Relaxed surfaces of V3Zn (Pm-3n)

Miller indices refer to the conventional cell with roughly a = 4.7 Å. A slab's termination, or an adsorbate's site, needn't be the most stable one. Unless it was free, the lattice is the bulk crystal's, which may come from another functional.

A (100) slab (36 V and 12 Zn atoms), relaxed in PBEsol:
48
Lattice="6.649 0 0 0 6.649 0 0 0 28.6648" pbc="T T F"
V 1.662 1.662 7.414
Zn 3.378 3.378 8.338
Zn 6.596 6.596 8.338
V 4.051 0.852 8.585
V 5.923 2.472 8.585
V 0.852 4.051 8.585
V 2.472 5.923 8.585
V 1.662 1.662 9.538
V 4.987 4.987 9.602
V 5.793 0.822 10.766
V 4.181 2.503 10.766
V 2.503 4.181 10.766
V 0.822 5.793 10.766
Zn 3.32 0.004 10.869
Zn 0.004 3.32 10.869
V 1.662 1.662 12.025
V 4.987 4.987 12.01
Zn 0.005 0.005 13.142
Zn 3.32 3.32 13.142
V 4.158 0.839 13.168
V 5.816 2.485 13.168
V 0.839 4.158 13.168
V 2.485 5.816 13.168
V 4.987 4.987 14.305
V 1.662 1.662 14.36
V 5.81 0.833 15.497
V 4.164 2.491 15.497
Zn 6.644 3.329 15.523
V 2.491 4.164 15.497
V 0.833 5.81 15.497
Zn 3.329 6.644 15.523
V 4.987 4.987 16.64
V 1.662 1.662 16.654
Zn 3.329 3.329 17.796
Zn 6.645 6.645 17.796
V 4.146 0.856 17.899
V 5.827 2.468 17.899
V 0.856 4.146 17.899
V 2.468 5.827 17.899
V 1.662 1.662 19.063
V 4.987 4.987 19.127
V 5.797 0.726 20.079
V 4.177 2.598 20.079
V 2.598 4.177 20.079
V 0.726 5.797 20.079
Zn 3.271 0.053 20.327
Zn 0.053 3.271 20.327
V 4.987 4.987 21.251

A (100) slab (18 V and 6 Zn atoms), relaxed in PBEsol with the first 8 atoms held:
24
Lattice="4.7016 0 0 0 4.7016 0 0 0 27.4894" pbc="T T F"
V 0 2.351 11.982
Zn 0 0 13.157
V 2.351 1.175 13.157
V 2.351 3.526 13.157
V 0 2.351 14.332
V 1.175 0 15.508
V 3.526 0 15.508
Zn 2.351 2.351 15.508
V 0 2.351 7.394
Zn 0 0 8.341
V 2.351 1.253 8.511
V 2.351 3.448 8.511
V 0 2.351 9.513
V 1.193 0 10.797
V 3.509 0 10.797
Zn 2.351 2.351 10.829
V 0 2.351 16.642
Zn 0 0 17.788
V 2.351 1.166 17.921
V 2.351 3.536 17.921
V 0 2.351 19.082
V 1.15 0 20.03
V 3.551 0 20.03
Zn 2.351 2.351 20.317

A (211) slab (36 V and 12 Zn atoms), relaxed in PBEsol:
48
Lattice="6.649 0 0 0 8.1434 0 0 0 25.1168" pbc="T T F"
V 2.581 3.252 7.511
V 4.068 7.323 7.511
Zn 6.641 2.593 7.645
Zn 0.008 6.665 7.645
V 1.688 0.499 7.897
V 4.961 4.571 7.897
V 4.017 2.073 8.249
V 2.632 6.145 8.249
V 5.804 0.652 9.117
V 0.845 4.724 9.117
V 1.653 2.04 9.62
V 4.996 6.111 9.62
Zn 3.341 0.027 9.789
Zn 3.308 4.098 9.789
V 5.812 3.41 10.025
V 0.837 7.481 10.025
V 4.117 2.05 11.206
V 2.532 6.121 11.206
Zn 6.616 1.357 11.517
Zn 0.033 5.429 11.517
V 1.656 3.38 11.628
V 4.993 7.452 11.628
V 2.459 0.643 12.152
V 4.19 4.715 12.152
V 5.783 3.429 12.965
V 0.866 7.5 12.965
V 4.981 0.691 13.489
V 1.668 4.763 13.489
Zn 3.292 2.715 13.6
Zn 3.357 6.787 13.6
V 0.793 2.022 13.91
V 5.856 6.094 13.91
V 2.488 0.662 15.092
V 4.161 4.734 15.092
Zn 0.016 4.045 15.328
Zn 6.633 8.117 15.328
V 4.977 2.032 15.497
V 1.672 6.104 15.497
V 2.479 3.42 16
V 4.17 7.491 16
V 0.692 1.999 16.868
V 5.957 6.07 16.868
V 5.013 3.572 17.22
V 1.636 7.644 17.22
Zn 3.317 1.479 17.472
Zn 3.332 5.55 17.472
V 5.905 0.82 17.606
V 0.744 4.892 17.606

A (210) slab (60 V and 20 Zn atoms), relaxed in PBEsol:
80
Lattice="4.7016 0 0 0 21.0261 0 0 0 25.0731" pbc="T T F"
Zn 0 0.002 7.235
V 0 4.11 8.048
Zn 2.351 3.015 8.14
V 0 14.655 8.113
Zn 2.351 13.522 8.169
V 2.351 0.393 8.414
V 2.351 10.848 8.44
V 1.336 18.936 8.414
V 3.366 18.936 8.414
V 2.351 5.646 8.487
V 1.349 8.439 8.474
V 3.352 8.439 8.474
V 2.351 16.169 8.493
V 0 2.128 8.863
V 0 12.548 8.851
Zn 0 6.364 9.323
Zn 0 16.896 9.345
V 0 10.495 9.821
V 0 21.001 9.781
V 1.195 4.223 10.327
V 3.507 4.223 10.327
V 1.182 14.717 10.334
V 3.52 14.717 10.334
V 2.351 1.546 10.383
V 2.351 6.834 10.392
V 2.351 12.033 10.371
V 2.351 17.327 10.398
Zn 2.351 19.962 10.525
Zn 2.351 9.453 10.583
V 0 8.366 11.087
V 0 18.896 11.08
Zn 0 2.116 11.422
Zn 0 12.623 11.43
V 0 6.278 11.994
V 0 16.786 11.999
V 2.351 2.637 12.427
Zn 2.351 5.257 12.537
V 2.351 13.158 12.471
Zn 2.351 15.77 12.537
V 1.143 21.021 12.516
V 3.559 21.021 12.516
V 2.351 7.876 12.646
V 1.143 10.518 12.557
V 3.559 10.518 12.557
V 2.351 18.381 12.602
V 0 4.235 13.079
V 0 14.753 13.074
Zn 0 18.917 13.643
Zn 0 8.397 13.651
V 0 2.147 13.986
V 0 12.643 13.993
Zn 2.351 1.06 14.49
Zn 2.351 11.577 14.548
V 2.351 3.679 14.681
V 1.195 6.29 14.746
V 3.507 6.29 14.746
V 2.351 8.967 14.69
V 2.351 14.212 14.675
V 1.182 16.822 14.739
V 3.52 16.822 14.739
V 2.351 19.506 14.702
V 0 0.018 15.253
V 0 10.538 15.293
Zn 0 14.644 15.728
Zn 0 4.149 15.75
V 0 8.385 16.21
V 0 18.991 16.222
V 1.349 2.074 16.599
V 3.352 2.074 16.599
V 2.351 4.867 16.586
V 2.351 15.371 16.58
V 2.351 20.691 16.633
V 2.351 10.12 16.659
V 1.336 12.603 16.659
V 3.366 12.603 16.659
Zn 2.351 7.499 16.933
Zn 2.351 18.018 16.904
V 0 6.403 17.025
V 0 16.884 16.961
Zn 0 10.511 17.838

A (110) slab (24 V and 8 Zn atoms), relaxed in PBEsol with the first 12 atoms held:
32
Lattice="4.7016 0 0 0 6.649 0 0 0 27.027" pbc="T T F"
V 1.175 1.662 11.436
V 3.526 1.662 11.436
V 0 4.156 12.267
V 2.351 5.818 12.267
Zn 0 0 13.098
Zn 2.351 3.325 13.098
V 2.351 0.831 13.929
V 0 2.493 13.929
V 1.175 4.987 14.76
V 3.526 4.987 14.76
V 0 0.831 15.591
V 2.351 2.493 15.591
V 2.351 0.703 7.388
V 0 2.621 7.388
V 1.175 4.987 8.215
V 3.526 4.987 8.215
V 0 0.88 8.722
V 2.351 2.444 8.722
Zn 2.351 0.042 9.801
Zn 0 3.283 9.801
V 2.351 4.198 10.557
V 0 5.775 10.557
Zn 0 3.347 16.401
Zn 2.351 6.627 16.401
V 2.351 4.173 17.419
V 0 5.801 17.419
V 1.175 1.662 17.993
V 3.526 1.662 17.993
V 0 4.125 18.85
V 2.351 5.849 18.85
Zn 0 0.072 19.808
Zn 2.351 3.253 19.808

A (111) slab (48 V and 16 Zn atoms), relaxed in PBEsol:
64
Lattice="6.649 0 0 0 11.5165 0 0 0 25.4178" pbc="T T F"
Zn 0.015 11.513 7.358
V 2.648 0.537 8.164
V 4.888 2.007 8.17
V 2.502 3.214 8.166
V 5.917 6.337 8.17
V 1.498 7.744 8.159
V 5.808 8.969 8.166
Zn 6.645 3.864 8.518
Zn 3.328 9.576 8.54
V 4.95 0.055 9.3
V 0.903 1.458 9.297
V 4.098 4.249 9.295
V 1.615 5.839 9.307
V 4.24 7.19 9.308
V 0.818 10.011 9.311
Zn 3.328 1.918 10.165
Zn 6.645 7.683 10.175
V 5.833 2.423 10.59
V 1.648 3.858 10.573
V 5.822 5.262 10.583
V 2.5 8.162 10.582
V 4.965 9.586 10.601
V 2.505 11.024 10.596
Zn 6.647 0.002 11.316
Zn 3.327 5.758 11.319
V 4.16 0.461 12.092
V 1.642 1.914 12.091
V 4.167 3.385 12.08
V 0.864 6.231 12.09
V 4.962 7.666 12.094
V 0.824 9.139 12.105
Zn 0.008 3.847 12.707
Zn 3.316 9.589 12.71
V 1.683 0.005 13.327
V 5.814 1.458 13.326
V 2.501 4.297 13.313
V 5.012 5.77 13.324
V 2.461 7.205 13.328
V 5.807 10.051 13.337
Zn 3.326 1.918 14.102
Zn 6.646 7.678 14.099
V 0.819 2.412 14.822
V 5.008 3.85 14.817
V 0.824 5.274 14.836
V 4.152 8.174 14.835
V 1.677 9.578 14.845
V 4.141 11.013 14.827
Zn 3.328 5.753 15.243
Zn 6.646 0.001 15.253
V 2.421 0.461 16.121
V 5.023 1.864 16.118
V 2.507 3.424 16.106
V 5.734 6.246 16.109
V 1.71 7.596 16.111
V 5.876 9.187 16.123
Zn 6.646 3.859 16.877
Zn 3.329 9.572 16.9
V 4.056 7.099 17.248
V 5.086 11.429 17.248
V 0.676 1.383 17.254
V 4.166 4.467 17.252
V 1.827 5.692 17.259
V 0.823 10.221 17.252
Zn 3.309 1.923 18.06

A (221) slab (84 V and 28 Zn atoms), relaxed in PBEsol:
112
Lattice="10.5131 0 0 -4.2052 12.6157 0 0 0 25.5304" pbc="T T F"
Zn 2.179 7.671 7.33
V 1.732 1.236 7.555
V -0.466 7.679 7.564
V -0.954 5.069 7.924
V -3.153 11.414 7.931
Zn 5.327 5.34 8.001
Zn 3.25 11.641 7.988
V 9.763 0.653 8.186
V 3.128 3.822 8.219
V 7.59 6.93 8.224
V 1.095 10.06 8.241
V 1.016 5.612 8.588
V -1.013 11.963 8.646
Zn 8.452 2.824 8.692
Zn 6.361 9.147 8.714
V 0.67 2.747 8.842
V 5.818 2.719 8.885
V -1.461 9.073 8.886
V 3.771 9.073 8.909
V 3.098 6.234 9.346
V 1.014 12.585 9.289
V 3.198 1.974 9.52
V 7.425 5.126 9.537
V 1.073 8.287 9.6
V 5.347 11.46 9.554
Zn -0.985 6.695 9.839
Zn 1.145 0.396 9.854
V 7.341 0.73 9.971
V 5.267 7.061 9.957
V 4.7 4.118 10.224
V 2.628 10.452 10.234
V -0.578 4.195 10.373
V -2.637 10.509 10.364
Zn 2.055 4.172 10.517
Zn -0.007 10.504 10.527
V 9.464 1.439 10.691
V 7.344 7.732 10.708
V 7.344 3.295 11.031
V 5.26 9.602 11.068
Zn 5.246 1.738 11.197
Zn 3.151 8.038 11.203
V 3.216 0.153 11.34
V 1.086 6.462 11.33
V 1.085 2.101 11.727
V -1.007 8.422 11.719
V 3.7 5.586 11.95
Zn 6.301 5.578 11.861
Zn 4.22 11.899 11.873
V 1.621 11.927 11.958
V -1.57 5.629 12.078
V -3.648 11.942 12.083
V 3.199 2.821 12.417
V 1.093 9.122 12.426
V 7.374 1.563 12.672
V 5.282 7.877 12.664
Zn -1.051 3.154 12.765
Zn -3.154 9.462 12.765
V 1.036 4.745 12.859
V -1.077 11.046 12.866
V 5.212 3.487 13.114
V 3.112 9.802 13.105
V 7.853 6.982 13.447
V 9.981 0.679 13.452
V 4.71 0.721 13.581
V 2.585 6.997 13.573
Zn 2.11 0.73 13.669
Zn -0.015 7.024 13.657
V 7.325 4.207 13.803
V 5.212 10.501 13.811
V 5.194 6.154 14.19
V 3.12 12.461 14.201
Zn 3.164 4.57 14.333
Zn 1.054 10.886 14.327
V 1.067 3.013 14.5
V -1.055 9.322 14.462
V -1.053 4.869 14.839
V -3.138 11.192 14.822
Zn 6.355 2.136 15.013
Zn 4.212 8.42 15.004
V 8.988 2.113 15.157
V 6.842 8.414 15.167
V 3.71 2.19 15.307
V 1.577 8.471 15.296
V 1.07 5.578 15.559
V -1.062 11.862 15.573
Zn 7.265 5.912 15.677
Zn 5.19 12.229 15.691
V 3.133 10.637 15.93
V 0.985 1.182 15.993
V 5.212 4.334 16.01
V -1.142 7.464 15.977
V 5.312 0.074 16.184
V 3.191 6.338 16.241
V 2.592 3.589 16.645
V 0.434 9.851 16.621
V 5.666 9.851 16.644
V 7.74 3.561 16.688
Zn -0.041 3.484 16.839
Zn -2.156 9.777 16.816
V 7.395 0.695 16.942
V 5.218 6.96 16.884
V 5.282 2.486 17.312
V -1.353 5.655 17.344
V 3.11 8.863 17.29
V -3.384 11.994 17.306
Zn 3.083 0.968 17.529
Zn 0.955 7.282 17.542
V 9.364 1.239 17.607
V 7.359 7.509 17.6
V 6.679 5.072 17.975
V 4.671 11.244 17.966
Zn 2.026 11.253 18.201

A (310) slab (84 V and 28 Zn atoms), relaxed in PBEsol:
112
Lattice="4.7016 0 0 0 29.7354 0 0 0 24.9674" pbc="T T F"
V 1.279 27.536 7.612
V 3.422 27.536 7.612
V 2.351 15.381 7.681
V 2.351 0.114 7.791
Zn 2.351 2.798 7.848
V 0 3.909 7.921
Zn 0 10.36 7.894
Zn 2.351 17.936 7.851
V 0 19.047 8.015
Zn 0 25.264 8.004
V 0 1.798 8.414
V 0 16.788 8.35
V 2.351 5.362 8.512
V 2.351 20.503 8.609
V 1.343 8.135 8.771
V 3.358 8.135 8.771
V 1.282 23.181 9.008
V 3.42 23.181 9.008
V 2.351 10.606 9.115
V 0 14.593 9.088
Zn 2.351 13.297 9.223
V 2.351 25.645 9.162
V 0 29.351 9.176
Zn 0 5.992 9.436
Zn 0 21.013 9.592
V 2.351 15.956 9.663
V 0 12.248 9.826
Zn 2.351 28.223 9.773
V 2.351 1.074 9.878
V 0 27.078 10.006
V 1.19 3.72 10.158
V 3.511 3.72 10.158
V 1.156 18.688 10.174
V 3.546 18.688 10.174
V 0 9.987 10.407
V 2.351 6.284 10.545
V 2.351 21.254 10.668
V 0 24.912 10.667
Zn 0 16.421 10.883
Zn 0 1.526 11
Zn 2.351 8.877 11.002
V 2.351 11.515 11.182
Zn 2.351 23.865 11.227
V 0 7.748 11.416
V 1.137 14.099 11.526
V 3.565 14.099 11.526
V 0 22.763 11.58
V 2.351 26.418 11.596
V 1.142 29.038 11.843
V 3.559 29.038 11.843
V 2.351 16.74 11.982
V 2.351 1.877 12.106
V 0 5.516 12.057
V 0 20.437 12.166
Zn 0 11.857 12.354
Zn 2.351 4.46 12.484
Zn 2.351 19.328 12.484
Zn 0 26.799 12.613
V 0 18.219 12.802
V 0 3.405 12.911
V 2.351 7.044 12.861
V 2.351 21.916 12.985
V 1.142 9.618 13.124
V 3.559 9.618 13.124
V 2.351 12.238 13.371
V 0 15.893 13.387
V 1.137 24.557 13.441
V 3.565 24.557 13.441
V 0 1.173 13.551
Zn 2.351 14.791 13.74
V 2.351 27.141 13.785
Zn 2.351 0.044 13.965
Zn 0 7.395 13.968
Zn 0 22.235 14.085
V 0 13.744 14.3
V 2.351 17.402 14.299
V 2.351 2.637 14.422
V 0 28.669 14.561
V 1.19 5.2 14.809
V 3.511 5.2 14.809
V 1.156 19.968 14.793
V 3.546 19.968 14.793
V 0 11.578 14.961
V 2.351 7.847 15.089
V 0 26.408 15.141
Zn 2.351 10.433 15.194
V 2.351 22.701 15.304
Zn 0 17.643 15.375
Zn 0 2.928 15.531
Zn 2.351 25.359 15.744
V 0 9.305 15.791
V 2.351 13.011 15.805
V 0 24.063 15.879
V 2.351 28.05 15.853
V 1.282 15.475 15.959
V 3.42 15.475 15.959
V 1.343 0.786 16.196
V 3.358 0.786 16.196
V 2.351 18.153 16.359
V 2.351 3.559 16.455
V 0 7.123 16.554
V 0 21.869 16.617
V 0 5.011 17.046
Zn 0 13.392 16.963
V 0 19.609 16.952
Zn 2.351 6.123 17.12
Zn 2.351 20.72 17.117
Zn 0 28.296 17.073
V 2.351 8.806 17.177
V 2.351 23.275 17.286
V 1.279 11.12 17.356
V 3.422 11.12 17.356

A (321) slab (54 V and 18 Zn atoms), relaxed in PBEsol with the first 32 atoms held:
72
Lattice="8.1434 0 0 2.7145 10.1566 0 0 0 25.869" pbc="T T F"
V 7.465 4.534 10.736
V 6.108 7.073 10.736
V 2.036 1.088 11.05
V 3.393 6.166 11.05
Zn 4.072 8.706 11.05
Zn 8.143 8.706 11.05
V 7.465 0.181 11.364
V 6.108 2.721 11.364
V 4.75 0.907 11.992
V 3.393 3.446 11.992
V 0.679 2.539 12.306
Zn 1.357 5.078 12.306
Zn 5.429 5.078 12.306
V 2.036 7.617 12.306
V 7.465 6.711 12.62
V 6.108 9.25 12.62
V 4.75 7.436 13.249
V 3.393 9.975 13.249
Zn 2.714 1.451 13.563
Zn 6.786 1.451 13.563
V 7.465 3.99 13.563
V 8.822 9.068 13.563
V 4.75 3.083 13.877
V 3.393 5.622 13.877
V 2.036 3.809 14.505
V 8.822 6.348 14.505
V 4.75 0.363 14.819
V 6.108 5.441 14.819
Zn 2.714 7.98 14.819
Zn 6.786 7.98 14.819
V 0.679 1.995 15.133
V 4.75 9.612 15.133
Zn 5.282 9.401 7.243
Zn 9.516 9.406 7.273
V 7.298 1.885 7.493
V 4.571 0.863 7.725
V 3.24 3.278 7.787
V 2.03 1.752 8.236
V 8.659 4.113 8.356
V 6.129 3.138 8.512
Zn 2.678 5.773 8.498
Zn 6.697 5.803 8.472
V 7.474 8.344 8.602
V 4.708 7.43 8.949
V 3.363 9.993 8.959
V 6.086 0.515 9.391
V 10.205 8.14 9.533
V 6.116 9.718 9.678
V 4.762 4.683 9.792
Zn 4.083 2.138 9.861
Zn 8.136 2.153 9.87
V 2.026 3.773 10.076
V 8.83 6.373 10.061
V 7.458 0.155 15.798
V 6.135 2.762 15.823
Zn 4.065 4.389 15.977
Zn 8.177 4.403 15.978
V 3.426 1.833 16.072
V 4.731 6.971 16.23
V 8.8 8.476 16.369
V 2.094 6.038 16.555
V 6.201 9.271 16.9
V 7.578 6.763 16.968
V 3.414 8.419 17.183
V 2.043 3.446 17.338
Zn 5.515 0.736 17.389
Zn 1.464 0.78 17.375
V 7.644 2.484 17.531
V 6.136 4.803 17.529
V 4.817 3.224 18.067
V 3.702 5.565 18.143
V 8.926 4.703 18.349
